Relaxed crystal structures

CaHf15O31 (P1), relaxed in r2SCAN:
{"group": "P1", "cell": {"a": 6.789, "b": 7.964, "c": 10.355, "alpha": 90.17, "beta": 90.24, "gamma": 91.91}, "sites": [["Ca", "1a", 0.0007, 0.0006, -0.0011], ["Hf", "1a", 0.0015, 0.994, 0.5098], ["Hf", "1a", 0.0159, 0.4257, 0.4692], ["Hf", "1a", 0.016, 0.4291, 0.9718], ["Hf", "1a", 0.2483, 0.7467, 0.722], ["Hf", "1a", 0.2599, 0.177, 0.2573], ["Hf", "1a", 0.2674, 0.1773, 0.7628], ["Hf", "1a", 0.272, 0.7413, 0.2272], ["Hf", "1a", 0.4928, 0.4904, 0.5175], ["Hf", "1a", 0.4991, 0.4957, 0.0082], ["Hf", "1a", 0.516, 0.9252, 0.9693], ["Hf", "1a", 0.5177, 0.9329, 0.4718], ["Hf", "1a", 0.7473, 0.2381, 0.2167], ["Hf", "1a", 0.7479, 0.6579, 0.2715], ["Hf", "1a", 0.7541, 0.2456, 0.7205], ["Hf", "1a", 0.7656, 0.676, 0.7618], ["O", "1a", 0.0388, 0.6152, 0.3163], ["O", "1a", 0.0427, 0.2432, 0.1238], ["O", "1a", 0.0487, 0.2261, 0.6123], ["O", "1a", 0.0488, 0.6014, 0.8238], ["O", "1a", 0.2083, 0.5868, 0.0754], ["O", "1a", 0.2128, 0.5708, 0.5735], ["O", "1a", 0.2175, 0.9418, 0.3673], ["O", "1a", 0.2425, 0.9484, 0.8583], ["O", "1a", 0.2818, 0.9578, 0.1218], ["O", "1a", 0.2946, 0.9771, 0.6079], ["O", "1a", 0.2939, 0.3591, 0.3992], ["O", "1a", 0.2993, 0.3513, 0.9089], ["O", "1a", 0.4595, 0.6873, 0.8637], ["O", "1a", 0.4639, 0.3207, 0.1539], ["O", "1a", 0.4652, 0.3184, 0.6559], ["O", "1a", 0.4735, 0.6931, 0.3684], ["O", "1a", 0.5424, 0.7232, 0.6202], ["O", "1a", 0.5425, 0.1088, 0.3335], ["O", "1a", 0.548, 0.7201, 0.1263], ["O", "1a", 0.5599, 0.1096, 0.8336], ["O", "1a", 0.7038, 0.0523, 0.0938], ["O", "1a", 0.7168, 0.4446, 0.3732], ["O", "1a", 0.7183, 0.0673, 0.5785], ["O", "1a", 0.7211, 0.4471, 0.8709], ["O", "1a", 0.7793, 0.8336, 0.9088], ["O", "1a", 0.7904, 0.4794, 0.1141], ["O", "1a", 0.7936, 0.4717, 0.6111], ["O", "1a", 0.7991, 0.8572, 0.3925], ["O", "1a", 0.964, 0.8217, 0.6536], ["O", "1a", 0.9681, 0.1949, 0.3622], ["O", "1a", 0.9791, 0.2108, 0.852]]}
